Relaxed surfaces of HoPdIn (P-62m)

Miller indices refer to the conventional cell with roughly a = 7.7 Å, c = 3.8 Å. A slab's termination, or an adsorbate's site, needn't be the most stable one. Unless it was free, the lattice is the bulk crystal's, which may come from another functional.

A (11-21) slab (9 Ho, 9 In and 9 Pd atoms), relaxed in RPBE with the first 14 atoms held:
27
Lattice="8.7007 0 0 -1.7807 8.5165 0 0 0 22.1981" pbc="T T F"
In 5.111 6.29 6.402
Pd 6.82 8.394 6.517
In 2.644 0.471 6.915
In -0.08 2.684 6.915
Ho 3.096 3.81 7.122
Ho 5.853 0.778 7.593
Ho -0.436 5.888 7.593
Pd 6.026 3.865 7.766
Pd 2.55 6.69 7.766
Pd 1.713 2.108 9.163
In 6.865 8.449 9.222
Ho 4.847 5.966 9.675
In 4.392 2.613 9.819
In 1.658 4.834 9.819
Ho 7.583 2.966 10.242
Ho 1.352 8.03 10.242
Pd 6.058 0.321 10.522
Pd -0.925 5.995 10.522
Pd 3.423 4.212 11.935
In 1.678 2.065 12.163
Ho 6.605 8.129 12.301
In 6.021 4.852 12.722
In 3.517 6.886 12.722
Ho 4.913 1.659 12.809
Ho 0.619 5.149 12.809
Pd 7.716 2.591 13.003
Pd 0.957 8.083 13.003

A (11-21) slab with N added as an adsorbate (9 Ho, 9 In, 1 N and 9 Pd atoms), relaxed in RPBE with the first 15 atoms held:
28
Lattice="8.7007 0 0 -1.7807 8.5165 0 0 0 22.1981" pbc="T T F"
Pd 7.723 2.598 6.667
Pd 0.962 8.092 6.667
Ho 4.915 1.668 6.88
Ho 0.626 5.153 6.88
In 6.025 4.861 6.962
In 3.525 6.892 6.962
Ho 6.612 8.137 7.391
In 1.683 2.072 7.531
Pd 3.43 4.221 7.76
Pd 6.063 0.324 9.163
Pd -0.924 6.001 9.163
Ho 7.572 2.966 9.419
Ho 1.353 8.018 9.419
In 4.392 2.613 9.879
In 1.658 4.834 9.879
Ho 4.829 5.922 9.945
Pd 1.683 2.095 10.469
In 6.928 8.421 10.48
Pd 2.639 6.833 11.811
Pd 6.033 3.877 11.864
Ho 5.889 0.796 12.084
Ho -0.287 5.796 12.349
In 2.61 0.492 12.705
Ho 2.825 3.852 12.744
In -0.31 2.634 13.051
In 5.131 6.27 13.186
Pd 6.795 8.404 13.178
N 0.91 4.385 13.404

A (11-21) slab with N added as an adsorbate (9 Ho, 9 In, 1 N and 9 Pd atoms), relaxed in RPBE with the first 14 atoms held:
28
Lattice="8.7007 0 0 -1.7807 8.5165 0 0 0 22.1981" pbc="T T F"
In 5.111 6.29 6.402
Pd 6.82 8.394 6.517
In 2.644 0.471 6.915
In -0.08 2.684 6.915
Ho 3.096 3.81 7.122
Ho 5.853 0.778 7.593
Ho -0.436 5.888 7.593
Pd 6.026 3.865 7.766
Pd 2.55 6.69 7.766
Pd 1.713 2.108 9.163
In 6.865 8.449 9.222
Ho 4.847 5.966 9.675
In 4.392 2.613 9.819
In 1.658 4.834 9.819
Ho 1.365 8.087 10.246
Pd 6.003 0.273 10.376
Ho 7.616 2.948 10.426
Pd -0.887 6.042 10.509
Pd 3.597 4.364 11.896
N 7.078 1.496 12.069
In 1.845 2.267 12.215
Ho 6.677 8.377 12.36
In 3.637 7.017 12.734
In 6.128 5.099 12.845
Ho 0.757 5.417 12.84
Ho 5.141 1.835 12.896
Pd 1.115 8.284 13.028
Pd -0.646 3.132 13.321

A (11-21) slab (9 Ho, 9 In and 9 Pd atoms), relaxed in RPBE with the first 15 atoms held:
27
Lattice="8.7007 0 0 -1.7807 8.5165 0 0 0 22.1981" pbc="T T F"
Pd 7.723 2.598 6.667
Pd 0.962 8.092 6.667
Ho 4.915 1.668 6.88
Ho 0.626 5.153 6.88
In 6.025 4.861 6.962
In 3.525 6.892 6.962
Ho 6.612 8.137 7.391
In 1.683 2.072 7.531
Pd 3.43 4.221 7.76
Pd 6.063 0.324 9.163
Pd -0.924 6.001 9.163
Ho 7.572 2.966 9.419
Ho 1.353 8.018 9.419
In 4.392 2.613 9.879
In 1.658 4.834 9.879
Ho 4.821 5.933 9.944
Pd 1.707 2.104 10.444
In 6.896 8.48 10.471
Pd 6.029 3.863 11.919
Pd 2.544 6.692 11.914
Ho 5.85 0.777 12.089
Ho -0.438 5.874 12.089
Ho 3.08 3.803 12.56
In 2.627 0.477 12.768
In -0.067 2.664 12.768
In 5.103 6.285 13.247
Pd 6.808 8.383 13.176
